Relaxed structures: P4/nmm AgLaOS(001) on P21/c Ca3WO6(001)

2 cells of AgLaOS(001) on 1 of Ca3WO6(001), with [1-10] along [100]; the film is strained by +1.4% and −3.7% in the plane and +1.6% along its normal. The learned potential PET-MAD placed the film on the substrate, for up to three pairs of terminations. DFT then relaxed up to 6 Å on each side of the interface, with the rest of the substrate held and the rest of the film rigid, and the same atoms of each slab alone.

The interface (8 Ag, 15 Ca, 8 La, 38 O, 8 S and 5 W atoms), relaxed in r2SCAN+rVV10:
82
Lattice="5.5181 0 0 0 5.8114 0 0 0 51.2" pbc="T T F"
O 0.948 4.418 6.729
O 1.636 1.131 7.259
Ca 2.792 3.073 7.298
W 0.288 5.799 7.697
O 4.601 1.487 7.892
O 4.194 4.713 8.004
Ca 3.065 0.414 9.359
Ca 5.452 3.156 9.418
O 0.895 5.412 9.368
O 2.243 2.666 9.603
O 3.798 4.499 10.898
O 4.402 1.844 10.978
W 2.839 2.919 11.413
Ca 0.091 5.791 11.487
O 1.284 3.922 11.834
O 1.936 1.302 11.997
O 3.485 3.217 13.225
Ca 0.178 2.558 13.374
Ca 2.752 5.464 13.47
O 4.964 0.311 13.619
O 0.994 4.208 14.847
O 1.647 1.016 15.009
W 0.073 0 15.414
Ca 2.833 2.906 15.414
O 4.019 4.796 15.818
O 4.671 1.604 15.98
O 0.702 5.5 17.209
Ca 2.913 0.348 17.357
Ca 5.487 3.253 17.454
O 2.18 2.595 17.602
O 3.729 4.51 18.831
O 4.381 1.89 18.993
Ca 0.049 0 19.397
W 2.808 2.906 19.397
O 1.235 3.922 19.801
O 1.887 1.302 19.964
O 3.449 3.223 21.182
Ca 0.142 2.557 21.334
Ca 2.692 5.453 21.424
O 4.875 0.319 21.596
O 0.944 4.206 22.816
O 1.582 1.021 22.909
W 0.034 0.013 23.369
Ca 2.817 2.903 23.383
O 3.989 4.799 23.845
O 4.652 1.602 23.996
O 0.695 5.494 25.157
Ca 2.888 0.42 25.335
Ca 0.078 3.295 25.331
O 2.086 2.459 25.426
Ag 2.903 3.56 27.024
Ag 0.422 0.78 27.098
S 4.996 2.662 28.212
S 2.385 5.544 28.302
La 2.236 2.408 29.978
La 4.992 5.313 29.97
O 0.856 0.969 31.21
O 3.623 0.972 31.235
O 0.86 3.874 31.227
O 3.617 3.872 31.218
La 4.997 2.422 32.476
La 2.239 5.328 32.476
S 2.24 2.417 34.035
S 4.999 5.323 34.035
Ag 0.86 0.97 35.796
Ag 3.618 0.97 35.795
Ag 0.859 3.875 35.795
Ag 3.619 3.875 35.796
S 4.998 2.418 37.556
S 2.239 5.324 37.556
La 2.237 2.42 39.12
La 4.996 5.326 39.12
O 0.859 0.966 40.37
O 3.616 0.965 40.392
O 0.857 3.87 40.392
O 3.618 3.871 40.37
La 4.997 2.421 41.61
La 2.237 5.326 41.61
S 2.238 2.407 43.26
S 4.997 5.313 43.26
Ag 3.619 0.956 44.507
Ag 0.86 3.862 44.507

The strained slab of P4/nmm AgLaOS(001) alone (8 Ag, 8 La, 8 O and 8 S atoms), relaxed in r2SCAN+rVV10:
32
Lattice="5.5181 0 0 0 5.8114 0 0 0 30.72" pbc="T T F"
Ag 3.287 3.574 6.647
Ag 1.21 1.306 6.657
S 5.009 2.446 7.853
S 2.252 5.347 7.865
La 5.008 5.358 9.48
La 2.248 2.453 9.572
O 0.862 0.992 10.768
O 3.633 0.995 10.787
O 0.866 3.908 10.788
O 3.635 3.912 10.77
La 5.008 2.453 12.03
La 2.248 5.359 12.03
S 2.25 2.449 13.589
S 5.009 5.354 13.589
Ag 3.628 1.001 15.35
Ag 0.869 3.906 15.35
Ag 0.87 1.001 15.35
Ag 3.629 3.906 15.35
S 5.008 2.45 17.11
S 2.249 5.355 17.11
La 2.247 2.451 18.674
La 5.006 5.357 18.674
O 0.869 0.997 19.924
O 3.626 0.996 19.946
O 0.867 3.901 19.946
O 3.628 3.902 19.924
La 5.007 2.452 21.165
La 2.248 5.357 21.165
S 2.248 2.438 22.814
S 5.008 5.344 22.814
Ag 3.629 0.987 24.061
Ag 0.87 3.893 24.061

The interface (8 Ag, 15 Ca, 8 La, 38 O, 8 S and 5 W atoms), relaxed in r2SCAN+rVV10:
82
Lattice="5.5181 0 0 0 5.8114 0 0 0 50.4" pbc="T T F"
O 0.672 5.48 6.582
Ca 2.68 0.311 6.922
O 2.389 2.595 6.903
Ca 0.253 3.37 6.947
O 3.769 4.553 8.198
O 4.558 1.985 8.38
Ca 0.073 0.022 8.709
W 2.929 2.909 8.704
O 1.299 3.881 9.086
O 2.031 1.234 9.186
O 3.476 3.202 10.532
Ca 0.183 2.562 10.658
Ca 2.757 5.456 10.756
O 4.964 0.319 10.916
O 0.994 4.208 12.134
O 1.647 1.016 12.296
W 0.073 0 12.7
Ca 2.833 2.906 12.7
O 4.019 4.796 13.104
O 4.671 1.604 13.266
O 0.702 5.5 14.495
Ca 2.913 0.348 14.644
Ca 5.487 3.253 14.74
O 2.18 2.595 14.889
O 3.729 4.51 16.117
O 4.381 1.89 16.279
Ca 0.049 0 16.684
W 2.808 2.906 16.684
O 1.235 3.922 17.088
O 1.887 1.302 17.25
O 3.436 3.217 18.478
Ca 0.129 2.558 18.627
Ca 2.703 5.464 18.724
O 4.915 0.311 18.872
O 0.945 4.208 20.101
O 1.598 0.998 20.27
Ca 2.797 2.883 20.592
W 0.021 0 20.686
O 3.971 4.769 21.084
O 4.61 1.601 21.213
O 0.606 5.527 22.495
Ca 2.852 0.286 22.648
O 2.12 2.618 22.721
Ca 5.39 3.27 22.696
O 3.712 4.399 24.096
O 4.301 1.849 24.181
W 2.66 2.85 24.454
Ca 5.471 5.809 24.84
O 1.979 1.165 24.921
O 1.101 3.789 24.868
Ag 5.351 2.684 26.417
Ag 2.487 5.536 26.554
S 3.157 3.36 27.313
S 0.352 0.609 27.717
La 3.259 0.902 29.338
La 0.498 3.796 29.324
O 1.873 2.337 30.581
O 4.633 2.34 30.574
O 1.88 5.226 30.567
O 4.627 5.223 30.591
La 0.494 0.877 31.832
La 3.253 3.783 31.832
S 3.254 0.873 33.391
S 0.495 3.778 33.391
Ag 1.873 2.33 35.151
Ag 4.634 2.33 35.152
Ag 1.875 5.236 35.152
Ag 4.632 5.236 35.151
S 0.494 0.874 36.912
S 3.253 3.779 36.912
La 3.252 0.875 38.475
La 0.493 3.781 38.475
O 1.872 2.325 39.748
O 4.632 2.326 39.726
O 1.873 5.232 39.726
O 4.631 5.231 39.748
La 0.493 0.876 40.966
La 3.252 3.781 40.966
S 3.253 0.862 42.616
S 0.494 3.768 42.616
Ag 1.874 2.317 43.863
Ag 4.634 5.223 43.863
